Relaxed structures from a DFT study of these cases:
- CF3C2H4SH adsorbed on bare Cu(111)
- the reaction CF3C2H4SH → C3H4F3S* + H* (by S-H scission) on bare Cu(111)
- the reaction CF3C2H4SH → C3H4F3S* + H* (by C-H scission) on bare Cu(111)

They can include metastable forms and reference structures, such as a clean host or a free molecule. Learned potentials proposed many of the starting structures, and made any amorphous part.

A molecule (3 C, 3 F, 5 H and 1 S atoms), relaxed in r2SCAN+rVV10:
12
pbc="F F F"
F 1.644 1.388 0.383
C 1.532 0.067 0.133
F 1.957 -0.128 -1.133
F 2.4 -0.564 0.944
C 0.124 -0.428 0.336
C -0.866 0.269 -0.586
S -2.562 -0.355 -0.407
H -0.13 -0.257 1.384
H 0.123 -1.505 0.163
H -0.61 0.081 -1.629
H -0.854 1.347 -0.434
H -2.759 0.086 0.846

A slab (3 C, 64 Cu, 3 F, 5 H and 1 S atoms), relaxed in r2SCAN+rVV10 with the first 32 atoms held:
76
Lattice="10.07 0 0 -5.035 8.7209 0 0 0 25" pbc="T T F"
Cu 0 1.454 6
Cu 2.518 1.454 6
Cu 5.035 1.454 6
Cu 7.552 1.454 6
Cu -1.259 3.634 6
Cu 1.259 3.634 6
Cu 3.776 3.634 6
Cu 6.294 3.634 6
Cu -2.518 5.814 6
Cu 0 5.814 6
Cu 2.518 5.814 6
Cu 5.035 5.814 6
Cu -3.776 7.994 6
Cu -1.259 7.994 6
Cu 1.259 7.994 6
Cu 3.776 7.994 6
Cu 1.259 0.727 8.056
Cu 3.776 0.727 8.056
Cu 6.294 0.727 8.056
Cu 8.811 0.727 8.056
Cu 0 2.907 8.056
Cu 2.518 2.907 8.056
Cu 5.035 2.907 8.056
Cu 7.552 2.907 8.056
Cu -1.259 5.087 8.056
Cu 1.259 5.087 8.056
Cu 3.776 5.087 8.056
Cu 6.294 5.087 8.056
Cu -2.518 7.267 8.056
Cu 0 7.267 8.056
Cu 2.518 7.267 8.056
Cu 5.035 7.267 8.056
Cu 2.509 0.006 10.098
Cu 5.022 0.006 10.091
Cu 7.546 0.006 10.093
Cu 10.064 0.005 10.094
Cu 1.251 2.184 10.095
Cu 3.766 2.184 10.096
Cu 6.286 2.185 10.1
Cu 8.803 2.185 10.1
Cu -0.008 4.364 10.093
Cu 2.509 4.382 10.131
Cu 5.026 4.364 10.097
Cu 7.544 4.365 10.1
Cu -1.269 6.549 10.092
Cu 1.267 6.537 10.126
Cu 3.755 6.538 10.124
Cu 6.287 6.549 10.092
Cu -0.011 1.458 12.143
Cu 2.506 1.459 12.134
Cu 5.024 1.46 12.14
Cu 7.542 1.463 12.141
Cu -1.274 3.637 12.138
Cu 1.231 3.623 12.123
Cu 3.782 3.622 12.125
Cu 6.288 3.637 12.141
Cu -2.529 5.821 12.137
Cu -0.031 5.815 12.107
Cu 5.05 5.815 12.112
Cu -3.787 8 12.134
Cu -1.272 8.002 12.135
Cu 1.239 8.026 12.109
Cu 3.773 8.023 12.117
Cu 2.503 5.825 12.276
H -0.198 5.796 14.531
S 2.706 5.773 14.612
H 3.768 6.584 14.784
H 1.363 7.776 14.764
F -1.137 8.12 15.323
C 1.47 6.886 15.39
C 0.154 6.141 15.514
C -0.931 7.022 16.077
H 0.245 5.269 16.163
F -2.099 6.363 16.153
H 1.859 7.167 16.368
F -0.632 7.453 17.321

A slab (3 C, 64 Cu, 3 F, 5 H and 1 S atoms), relaxed in r2SCAN+rVV10 with the first 32 atoms held:
76
Lattice="10.07 0 0 -5.035 8.7209 0 0 0 25" pbc="T T F"
Cu 0 1.454 6
Cu 2.518 1.454 6
Cu 5.035 1.454 6
Cu 7.552 1.454 6
Cu -1.259 3.634 6
Cu 1.259 3.634 6
Cu 3.776 3.634 6
Cu 6.294 3.634 6
Cu -2.518 5.814 6
Cu 0 5.814 6
Cu 2.518 5.814 6
Cu 5.035 5.814 6
Cu -3.776 7.994 6
Cu -1.259 7.994 6
Cu 1.259 7.994 6
Cu 3.776 7.994 6
Cu 1.259 0.727 8.056
Cu 3.776 0.727 8.056
Cu 6.294 0.727 8.056
Cu 8.811 0.727 8.056
Cu 0 2.907 8.056
Cu 2.518 2.907 8.056
Cu 5.035 2.907 8.056
Cu 7.552 2.907 8.056
Cu -1.259 5.087 8.056
Cu 1.259 5.087 8.056
Cu 3.776 5.087 8.056
Cu 6.294 5.087 8.056
Cu -2.518 7.267 8.056
Cu 0 7.267 8.056
Cu 2.518 7.267 8.056
Cu 5.035 7.267 8.056
Cu 2.512 0.002 10.091
Cu 5.025 0.003 10.095
Cu 7.543 0.005 10.101
Cu 10.063 0.005 10.101
Cu 1.251 2.185 10.096
Cu 3.769 2.2 10.129
Cu 6.285 2.185 10.1
Cu 8.803 2.186 10.101
Cu -0.009 4.368 10.094
Cu 2.523 4.356 10.124
Cu 5.013 4.354 10.125
Cu 7.546 4.367 10.095
Cu -3.78 6.546 10.091
Cu -1.266 6.546 10.098
Cu 1.246 6.546 10.091
Cu 3.768 6.546 10.092
Cu 2.493 1.438 12.115
Cu 5.037 1.439 12.126
Cu -0.013 1.458 12.14
Cu 7.546 1.458 12.138
Cu -1.267 3.641 12.143
Cu 1.225 3.636 12.119
Cu 6.308 3.639 12.123
Cu -2.525 5.821 12.134
Cu -0.011 5.82 12.137
Cu 2.496 5.843 12.107
Cu 5.034 5.837 12.106
Cu -3.784 7.999 12.139
Cu -1.27 7.997 12.138
Cu 1.246 7.999 12.139
Cu 3.766 8.005 12.137
Cu 3.765 3.643 12.276
H 5.127 5.976 14.53
S 3.721 3.439 14.61
H 2.493 2.909 14.783
H 2.634 5.591 14.763
F 3.56 7.938 15.311
C 3.357 5.061 15.388
C 4.652 5.844 15.512
C 4.417 7.224 16.067
F -4.506 7.92 16.135
H 5.367 5.339 16.165
H 2.921 4.86 16.366
F 3.9 7.184 17.314

A slab (3 C, 64 Cu, 3 F, 5 H and 1 S atoms), relaxed in r2SCAN+rVV10 with the first 32 atoms held:
76
Lattice="10.07 0 0 -5.035 8.7209 0 0 0 25" pbc="T T F"
Cu 0 1.454 6
Cu 2.518 1.454 6
Cu 5.035 1.454 6
Cu 7.552 1.454 6
Cu -1.259 3.634 6
Cu 1.259 3.634 6
Cu 3.776 3.634 6
Cu 6.294 3.634 6
Cu -2.518 5.814 6
Cu 0 5.814 6
Cu 2.518 5.814 6
Cu 5.035 5.814 6
Cu -3.776 7.994 6
Cu -1.259 7.994 6
Cu 1.259 7.994 6
Cu 3.776 7.994 6
Cu 1.259 0.727 8.056
Cu 3.776 0.727 8.056
Cu 6.294 0.727 8.056
Cu 8.811 0.727 8.056
Cu 0 2.907 8.056
Cu 2.518 2.907 8.056
Cu 5.035 2.907 8.056
Cu 7.552 2.907 8.056
Cu -1.259 5.087 8.056
Cu 1.259 5.087 8.056
Cu 3.776 5.087 8.056
Cu 6.294 5.087 8.056
Cu -2.518 7.267 8.056
Cu 0 7.267 8.056
Cu 2.518 7.267 8.056
Cu 5.035 7.267 8.056
Cu 2.509 0.003 10.101
Cu 5.028 0.003 10.101
Cu 7.545 0.001 10.094
Cu 10.06 0 10.092
Cu -1.268 2.201 10.127
Cu 1.251 2.181 10.093
Cu 3.768 2.184 10.101
Cu 6.287 2.185 10.1
Cu -2.513 4.358 10.129
Cu -0.025 4.358 10.121
Cu 2.512 4.368 10.089
Cu 5.028 4.368 10.094
Cu -1.267 6.546 10.096
Cu 1.252 6.545 10.094
Cu 3.769 6.546 10.097
Cu 6.282 6.546 10.093
Cu 0.001 1.438 12.115
Cu 7.531 1.435 12.12
Cu 2.511 1.456 12.14
Cu 5.023 1.456 12.137
Cu 1.269 3.636 12.098
Cu 3.768 3.642 12.136
Cu 6.259 3.64 12.123
Cu -2.538 5.845 12.118
Cu -0.004 5.841 12.12
Cu 2.509 5.821 12.13
Cu 5.023 5.822 12.139
Cu -3.788 8 12.142
Cu -1.269 8.003 12.142
Cu 1.249 7.996 12.146
Cu 3.766 7.997 12.138
Cu -1.261 3.644 12.273
H 1.351 3.846 14.365
S -1.595 3.599 14.576
H -0.082 1.857 15.008
H -1.394 4.868 14.988
F 2.452 1.705 15.438
C 1.081 3.637 15.411
C -0.201 2.834 15.485
F 3.384 3.61 15.894
H 0.988 4.598 15.922
C 2.248 2.904 16.02
H -0.527 2.684 16.514
F 2.064 2.671 17.338

A slab (3 C, 64 Cu, 3 F, 5 H and 1 S atoms), relaxed in r2SCAN+rVV10 with the first 32 atoms held:
76
Lattice="10.07 0 0 -5.035 8.7209 0 0 0 25" pbc="T T F"
Cu 0 1.454 6
Cu 2.518 1.454 6
Cu 5.035 1.454 6
Cu 7.552 1.454 6
Cu -1.259 3.634 6
Cu 1.259 3.634 6
Cu 3.776 3.634 6
Cu 6.294 3.634 6
Cu -2.518 5.814 6
Cu 0 5.814 6
Cu 2.518 5.814 6
Cu 5.035 5.814 6
Cu -3.776 7.994 6
Cu -1.259 7.994 6
Cu 1.259 7.994 6
Cu 3.776 7.994 6
Cu 1.259 0.727 8.056
Cu 3.776 0.727 8.056
Cu 6.294 0.727 8.056
Cu 8.811 0.727 8.056
Cu 0 2.907 8.056
Cu 2.518 2.907 8.056
Cu 5.035 2.907 8.056
Cu 7.552 2.907 8.056
Cu -1.259 5.087 8.056
Cu 1.259 5.087 8.056
Cu 3.776 5.087 8.056
Cu 6.294 5.087 8.056
Cu -2.518 7.267 8.056
Cu 0 7.267 8.056
Cu 2.518 7.267 8.056
Cu 5.035 7.267 8.056
Cu 2.509 0.006 10.098
Cu 5.024 0.005 10.091
Cu 7.546 0.005 10.094
Cu 10.065 0.005 10.094
Cu 1.252 2.183 10.095
Cu 3.767 2.184 10.096
Cu 6.286 2.184 10.101
Cu 8.804 2.183 10.1
Cu -0.008 4.362 10.093
Cu 2.51 4.381 10.131
Cu 5.026 4.364 10.098
Cu 7.544 4.365 10.1
Cu -1.269 6.548 10.091
Cu 1.268 6.537 10.126
Cu 3.756 6.537 10.126
Cu 6.287 6.548 10.092
Cu -0.01 1.457 12.144
Cu 2.507 1.458 12.135
Cu 5.024 1.458 12.141
Cu 7.542 1.461 12.142
Cu -1.274 3.635 12.136
Cu 1.231 3.621 12.122
Cu 3.783 3.622 12.126
Cu 6.289 3.635 12.141
Cu -2.528 5.82 12.137
Cu -0.031 5.814 12.105
Cu 5.052 5.815 12.115
Cu -3.785 8.001 12.134
Cu -1.27 8.001 12.134
Cu 1.239 8.024 12.111
Cu 3.775 8.022 12.118
Cu 2.503 5.823 12.279
H -0.196 5.627 14.497
S 2.702 5.779 14.614
H 3.704 6.664 14.787
H 1.234 7.69 14.791
C 1.391 6.795 15.4
F -1.279 7.873 15.353
C 0.123 5.967 15.493
H 0.264 5.083 16.117
F -2.151 6.03 16.092
C -1.022 6.759 16.067
H 1.751 7.079 16.389
F -0.774 7.156 17.334

A slab (3 C, 64 Cu, 3 F, 5 H and 1 S atoms), relaxed in r2SCAN+rVV10 with the first 32 atoms held:
76
Lattice="10.07 0 0 -5.035 8.7209 0 0 0 25" pbc="T T F"
Cu 0 1.454 6
Cu 2.518 1.454 6
Cu 5.035 1.454 6
Cu 7.552 1.454 6
Cu -1.259 3.634 6
Cu 1.259 3.634 6
Cu 3.776 3.634 6
Cu 6.294 3.634 6
Cu -2.518 5.814 6
Cu 0 5.814 6
Cu 2.518 5.814 6
Cu 5.035 5.814 6
Cu -3.776 7.994 6
Cu -1.259 7.994 6
Cu 1.259 7.994 6
Cu 3.776 7.994 6
Cu 1.259 0.727 8.056
Cu 3.776 0.727 8.056
Cu 6.294 0.727 8.056
Cu 8.811 0.727 8.056
Cu 0 2.907 8.056
Cu 2.518 2.907 8.056
Cu 5.035 2.907 8.056
Cu 7.552 2.907 8.056
Cu -1.259 5.087 8.056
Cu 1.259 5.087 8.056
Cu 3.776 5.087 8.056
Cu 6.294 5.087 8.056
Cu -2.518 7.267 8.056
Cu 0 7.267 8.056
Cu 2.518 7.267 8.056
Cu 5.035 7.267 8.056
Cu 2.51 0.003 10.095
Cu 5.025 0.004 10.095
Cu 7.545 0.005 10.1
Cu 10.062 0.004 10.099
Cu 1.251 2.183 10.093
Cu 3.769 2.201 10.13
Cu 6.285 2.184 10.097
Cu 8.803 2.185 10.1
Cu -0.01 4.368 10.092
Cu 2.527 4.356 10.127
Cu 5.015 4.357 10.124
Cu 7.546 4.369 10.092
Cu -1.267 6.546 10.098
Cu 1.247 6.547 10.091
Cu 3.77 6.546 10.094
Cu 6.288 6.545 10.095
Cu 2.489 1.442 12.122
Cu 5.042 1.441 12.124
Cu -0.016 1.457 12.137
Cu 7.547 1.457 12.142
Cu -1.269 3.641 12.139
Cu 1.228 3.635 12.108
Cu 6.312 3.635 12.113
Cu -2.527 5.821 12.137
Cu -0.012 5.821 12.132
Cu 2.497 5.844 12.111
Cu 5.032 5.843 12.117
Cu -3.787 7.998 12.144
Cu -1.27 7.999 12.132
Cu 1.248 8 12.14
Cu 3.766 8.003 12.141
Cu 3.764 3.643 12.276
H 1.098 3.532 14.531
S 3.998 3.584 14.606
H 5.038 4.427 14.768
H 2.605 5.551 14.778
F 0.097 5.823 15.348
C 2.737 4.659 15.397
C 1.441 3.879 15.516
C 0.332 4.723 16.089
H 1.557 3.002 16.157
F -0.817 4.031 16.156
H 3.121 4.942 16.377
F 0.619 5.147 17.339

A slab (3 C, 64 Cu, 3 F, 5 H and 1 S atoms), relaxed in r2SCAN+rVV10 with the first 32 atoms held:
76
Lattice="10.07 0 0 -5.035 8.7209 0 0 0 25" pbc="T T F"
Cu 0 1.454 6
Cu 2.518 1.454 6
Cu 5.035 1.454 6
Cu 7.552 1.454 6
Cu -1.259 3.634 6
Cu 1.259 3.634 6
Cu 3.776 3.634 6
Cu 6.294 3.634 6
Cu -2.518 5.814 6
Cu 0 5.814 6
Cu 2.518 5.814 6
Cu 5.035 5.814 6
Cu -3.776 7.994 6
Cu -1.259 7.994 6
Cu 1.259 7.994 6
Cu 3.776 7.994 6
Cu 1.259 0.727 8.056
Cu 3.776 0.727 8.056
Cu 6.294 0.727 8.056
Cu 8.811 0.727 8.056
Cu 0 2.907 8.056
Cu 2.518 2.907 8.056
Cu 5.035 2.907 8.056
Cu 7.552 2.907 8.056
Cu -1.259 5.087 8.056
Cu 1.259 5.087 8.056
Cu 3.776 5.087 8.056
Cu 6.294 5.087 8.056
Cu -2.518 7.267 8.056
Cu 0 7.267 8.056
Cu 2.518 7.267 8.056
Cu 5.035 7.267 8.056
Cu 7.546 0.008 10.093
Cu 10.059 0.008 10.092
Cu 1.247 2.186 10.094
Cu 3.768 2.183 10.1
Cu 6.288 2.183 10.095
Cu 8.803 2.183 10.098
Cu -0.009 4.364 10.093
Cu 2.508 4.365 10.1
Cu 5.027 4.365 10.101
Cu 7.545 4.361 10.089
Cu 1.251 6.546 10.096
Cu 3.767 6.547 10.101
Cu 6.283 6.547 10.092
Cu -1.264 6.563 10.121
Cu -2.511 8.718 10.128
Cu -0.021 8.719 10.129
Cu -0.013 1.46 12.139
Cu 2.491 1.482 12.12
Cu 5.037 1.481 12.124
Cu 7.545 1.46 12.14
Cu -1.268 3.636 12.129
Cu 1.245 3.641 12.143
Cu 3.765 3.645 12.137
Cu 6.284 3.638 12.137
Cu -2.541 5.804 12.097
Cu 0.006 5.802 12.121
Cu 2.511 5.818 12.142
Cu 5.021 5.819 12.138
Cu -3.809 7.999 12.117
Cu 1.277 7.996 12.119
Cu 3.768 8.002 12.141
Cu -1.269 7.991 12.272
H -2.407 5.646 14.356
S -1.135 8.311 14.572
H -0.133 7.511 14.992
H -3.398 7.886 15.02
F 5.26 5.79 15.435
C -2.45 5.979 15.404
C -2.492 7.491 15.487
F 6.421 4.009 15.861
H -1.576 5.568 15.914
C 6.395 5.343 16.008
H -2.448 7.842 16.518
F 6.294 5.601 17.331

A slab (3 C, 64 Cu, 3 F, 5 H and 1 S atoms), relaxed in r2SCAN+rVV10 with the first 32 atoms held:
76
Lattice="10.07 0 0 -5.035 8.7209 0 0 0 25" pbc="T T F"
Cu 0 1.454 6
Cu 2.518 1.454 6
Cu 5.035 1.454 6
Cu 7.552 1.454 6
Cu -1.259 3.634 6
Cu 1.259 3.634 6
Cu 3.776 3.634 6
Cu 6.294 3.634 6
Cu -2.518 5.814 6
Cu 0 5.814 6
Cu 2.518 5.814 6
Cu 5.035 5.814 6
Cu -3.776 7.994 6
Cu -1.259 7.994 6
Cu 1.259 7.994 6
Cu 3.776 7.994 6
Cu 1.259 0.727 8.056
Cu 3.776 0.727 8.056
Cu 6.294 0.727 8.056
Cu 8.811 0.727 8.056
Cu 0 2.907 8.056
Cu 2.518 2.907 8.056
Cu 5.035 2.907 8.056
Cu 7.552 2.907 8.056
Cu -1.259 5.087 8.056
Cu 1.259 5.087 8.056
Cu 3.776 5.087 8.056
Cu 6.294 5.087 8.056
Cu -2.518 7.267 8.056
Cu 0 7.267 8.056
Cu 2.518 7.267 8.056
Cu 5.035 7.267 8.056
Cu -0.004 0.007 10.095
Cu 2.51 0.019 10.114
Cu 5.025 0.016 10.115
Cu 7.549 0.006 10.097
Cu -1.262 2.186 10.088
Cu 1.268 2.195 10.147
Cu 3.768 2.17 10.111
Cu 6.272 2.174 10.12
Cu -2.52 4.367 10.087
Cu -0.009 4.363 10.083
Cu 2.511 4.359 10.09
Cu 5.03 4.364 10.094
Cu -3.781 6.549 10.09
Cu -1.248 6.536 10.112
Cu 1.251 6.546 10.085
Cu 3.754 6.538 10.119
Cu -0.026 1.461 12.131
Cu 7.565 1.46 12.13
Cu -1.282 3.634 12.121
Cu 3.784 3.655 12.091
Cu 6.308 3.662 12.113
Cu -2.526 5.82 12.128
Cu 5.03 5.823 12.134
Cu -3.801 7.989 12.123
Cu -1.269 7.96 12.113
Cu 1.269 8.005 12.111
Cu 3.77 7.999 12.135
Cu 2.463 1.478 12.23
Cu 5.076 1.476 12.22
Cu 1.227 3.666 12.172
Cu -0.008 5.82 12.181
Cu 2.506 5.822 12.18
H 1.249 5.103 13.129
S 3.786 1.393 14.056
H 3.436 3.772 14.482
H 5.951 3.295 14.577
C 3.871 2.948 15.056
F 5.005 5.607 15.331
C 5.299 3.26 15.46
H 3.239 2.773 15.928
H 5.698 2.503 16.137
C 5.415 4.601 16.137
F 6.686 4.866 16.484
F 4.669 4.673 17.257

A slab (3 C, 64 Cu, 3 F, 5 H and 1 S atoms), relaxed in r2SCAN+rVV10 with the first 32 atoms held:
76
Lattice="10.07 0 0 -5.035 8.7209 0 0 0 25" pbc="T T F"
Cu 0 1.454 6
Cu 2.518 1.454 6
Cu 5.035 1.454 6
Cu 7.552 1.454 6
Cu -1.259 3.634 6
Cu 1.259 3.634 6
Cu 3.776 3.634 6
Cu 6.294 3.634 6
Cu -2.518 5.814 6
Cu 0 5.814 6
Cu 2.518 5.814 6
Cu 5.035 5.814 6
Cu -3.776 7.994 6
Cu -1.259 7.994 6
Cu 1.259 7.994 6
Cu 3.776 7.994 6
Cu 1.259 0.727 8.056
Cu 3.776 0.727 8.056
Cu 6.294 0.727 8.056
Cu 8.811 0.727 8.056
Cu 0 2.907 8.056
Cu 2.518 2.907 8.056
Cu 5.035 2.907 8.056
Cu 7.552 2.907 8.056
Cu -1.259 5.087 8.056
Cu 1.259 5.087 8.056
Cu 3.776 5.087 8.056
Cu 6.294 5.087 8.056
Cu -2.518 7.267 8.056
Cu 0 7.267 8.056
Cu 2.518 7.267 8.056
Cu 5.035 7.267 8.056
Cu 5.035 0.011 10.096
Cu 10.057 0.009 10.084
Cu 1.248 2.183 10.087
Cu 3.778 2.183 10.094
Cu 6.305 2.167 10.126
Cu -2.512 4.352 10.114
Cu -0.018 4.351 10.107
Cu 2.515 4.362 10.082
Cu 5.027 4.385 10.108
Cu -1.266 6.543 10.088
Cu 6.285 6.545 10.082
Cu 1.258 6.551 10.087
Cu 3.768 6.551 10.087
Cu -2.545 8.717 10.111
Cu 7.564 0.018 10.152
Cu 8.777 2.186 10.163
Cu 0.021 1.461 12.099
Cu 2.511 1.457 12.129
Cu 5.004 1.46 12.131
Cu 1.286 3.634 12.106
Cu 3.771 3.64 12.13
Cu 6.264 3.654 12.098
Cu -2.523 5.834 12.098
Cu 0.005 5.837 12.099
Cu 2.505 5.799 12.105
Cu -1.278 7.999 12.113
Cu 1.241 7.976 12.116
Cu -1.243 3.664 12.218
Cu 5.028 5.821 12.188
Cu -3.782 7.999 12.189
Cu 3.79 7.981 12.163
Cu 7.513 1.431 12.354
H 5.031 7.277 13.135
C 7.57 1.363 14.395
S -1.146 3.825 14.503
H 8.509 0.851 14.643
F 1.44 7.98 14.636
H -0.128 2.996 14.818
H 6.67 3.304 14.827
F 5.258 1.051 14.888
C 6.509 0.551 15.065
C 7.577 2.737 15.058
H 7.673 2.678 16.147
F 6.67 0.464 16.413
